Relaxed structures: AgIn2 with Au on 2 of 8 Ag sites and Ga on 2 of 16 In sites

The cell and atoms relaxed within their starting symmetry. The learned potential PET-MAD chose the sites of any additives.

The crystal (Ag6Au2Ga2In14), relaxed in r2SCAN:
{"group": "C2/m", "cell": {"a": 14.815, "b": 9.624, "c": 9.671, "beta": 130.54}, "sites": [["Ag", "4g", 0, 0.257, 0], ["Ag", "8j", 0.2485, 0.2476, 0.2547], ["Au", "4h", 0, 0.2718, 0.5], ["Ga", "4i", 0.12, 0.5, 0.5316], ["In", "4i", 0.1227, 0, 0.7114], ["In", "4i", 0.1277, 0.5, 0.2455], ["In", "4i", 0.1282, 0, 0.0344], ["In", "8j", 0.1182, 0.1557, 0.371], ["In", "8j", 0.1288, 0.3461, 0.8792]]}
